Relaxed structures: Im-3m Cs(110) on R-3m RbSmO2(0001)

4 cells of Cs(110) on 10 of RbSmO2(0001), with [001] along [1-100]; the film is strained by +2.5% and +0.4% in the plane and −1.2% along its normal. The learned potential PET-MAD placed the film on the substrate, for up to three pairs of terminations. DFT then relaxed up to 6 Å on each side of the interface, with the rest of the substrate held and the rest of the film rigid, and the same atoms of each slab alone.

The interface (Cs12O60Rb30Sm30), relaxed in r2SCAN+rVV10:
132
Lattice="-5.358 -3.0935 0 8.9301 -15.4673 0 0 0 46.08" pbc="T T F"
Rb 5.228 -15.546 6.961
Rb 3.442 -12.452 6.961
Rb 1.656 -9.359 6.961
Rb -0.13 -6.265 6.961
Rb -1.916 -3.172 6.961
O 5.283 -13.448 8.771
O 3.497 -10.354 8.771
O 1.711 -7.261 8.771
O -0.075 -4.167 8.771
O -1.861 -1.074 8.771
O 3.614 -16.473 8.893
O 1.828 -13.379 8.893
O 0.042 -10.286 8.893
O -1.744 -7.192 8.893
O -3.53 -4.099 8.893
Sm 7.154 -14.429 9.845
Sm 5.369 -11.335 9.845
Sm 3.583 -8.242 9.845
Sm 1.796 -5.149 9.845
Sm 0.01 -2.055 9.845
Sm 3.553 -14.445 9.98
Sm 1.767 -11.352 9.98
Sm -0.019 -8.259 9.98
Sm -1.805 -5.165 9.98
Sm -3.591 -2.072 9.98
O 7.102 -12.397 11.017
O 5.316 -9.303 11.017
O 3.53 -6.21 11.017
O 1.744 -3.116 11.017
O -0.042 -0.023 11.017
O 5.379 -15.454 11.07
O 3.593 -12.36 11.07
O 1.807 -9.267 11.07
O 0.021 -6.173 11.07
O -1.765 -3.08 11.07
Rb 3.572 -16.498 13.103
Rb 1.786 -13.405 13.103
Rb 5.358 -13.405 13.103
Rb 0 -10.312 13.103
Rb 3.572 -10.312 13.103
Rb -1.786 -7.218 13.103
Rb 1.786 -7.218 13.103
Rb -3.572 -4.125 13.103
Rb 0 -4.125 13.103
Rb -1.786 -1.031 13.103
O 3.572 -14.436 15.176
O 7.144 -14.436 15.176
O 1.786 -11.343 15.176
O 5.358 -11.343 15.176
O 0 -8.249 15.176
O 3.572 -8.249 15.176
O -1.786 -5.156 15.176
O 1.786 -5.156 15.176
O -3.572 -2.062 15.176
O 0 -2.062 15.176
Sm 5.358 -15.467 16.354
Sm 3.572 -12.374 16.354
Sm 7.144 -12.374 16.354
Sm 1.786 -9.28 16.354
Sm 5.358 -9.28 16.354
Sm 0 -6.187 16.354
Sm 3.572 -6.187 16.354
Sm -1.786 -3.093 16.354
Sm 1.786 -3.094 16.354
Sm 0 0 16.354
O 3.572 -16.498 17.533
O 1.786 -13.405 17.533
O 5.358 -13.405 17.533
O 0 -10.312 17.533
O 3.572 -10.312 17.533
O -1.786 -7.218 17.533
O 1.786 -7.218 17.533
O -3.572 -4.125 17.533
O 0 -4.125 17.533
O -1.786 -1.031 17.533
Rb 3.572 -14.436 19.606
Rb 7.144 -14.436 19.606
Rb 1.786 -11.343 19.606
Rb 5.358 -11.343 19.606
Rb 0 -8.249 19.606
Rb 3.572 -8.249 19.606
Rb -1.786 -5.156 19.606
Rb 1.786 -5.156 19.606
Rb -3.572 -2.062 19.606
Rb 0 -2.062 19.606
O 5.318 -15.492 21.642
O 3.531 -12.399 21.64
O 1.746 -9.305 21.64
O -0.041 -6.211 21.64
O -1.827 -3.117 21.642
O 1.834 -15.442 21.715
O 0.047 -12.347 21.715
O -1.738 -9.255 21.714
O -3.525 -6.159 21.715
O -5.311 -3.067 21.717
Sm 5.366 -13.402 22.762
Sm 3.58 -10.307 22.762
Sm 1.794 -7.215 22.762
Sm 0.008 -4.121 22.762
Sm -1.778 -1.027 22.765
Sm 3.555 -16.509 22.949
Sm 1.77 -13.416 22.948
Sm -0.016 -10.322 22.948
Sm -1.803 -7.228 22.948
Sm -3.588 -4.135 22.948
O 7.082 -14.473 23.94
O 5.296 -11.379 23.936
O 3.51 -8.286 23.939
O 1.724 -5.193 23.935
O -0.062 -2.099 23.94
O 3.659 -14.385 24.081
O 1.874 -11.293 24.081
O 0.088 -8.199 24.081
O -1.698 -5.107 24.08
O -3.485 -2.013 24.085
Rb 5.489 -15.388 25.819
Rb 3.709 -12.291 25.817
Rb 1.918 -9.205 25.819
Rb 0.141 -6.11 25.815
Rb -1.651 -3.022 25.818
Cs 3.658 -18.494 30.112
Cs -0.779 -10.814 30.307
Cs 4.104 -13.132 30.705
Cs -0.372 -5.382 30.688
Cs 1.495 -14.805 34.852
Cs 1.941 -9.392 34.852
Cs -2.97 -7.072 34.852
Cs -2.524 -1.658 34.852
Cs 4.175 -13.26 39.151
Cs -0.737 -10.94 39.151
Cs -0.29 -5.526 39.151
Cs -5.202 -3.206 39.151

The strained slab of Im-3m Cs(110) alone (Cs12), relaxed in r2SCAN+rVV10:
12
Lattice="-5.358 -3.0935 0 8.9301 -15.4673 0 0 0 22.4" pbc="T T F"
Cs 4.216 -13.208 6.882
Cs -0.716 -10.921 6.896
Cs -0.281 -5.499 6.887
Cs -5.174 -3.162 6.894
Cs 1.491 -14.848 11.219
Cs 1.938 -9.434 11.219
Cs -2.974 -7.114 11.219
Cs -2.527 -1.701 11.219
Cs 4.171 -13.303 15.518
Cs -0.74 -10.982 15.518
Cs -0.294 -5.569 15.518
Cs -5.205 -3.249 15.518
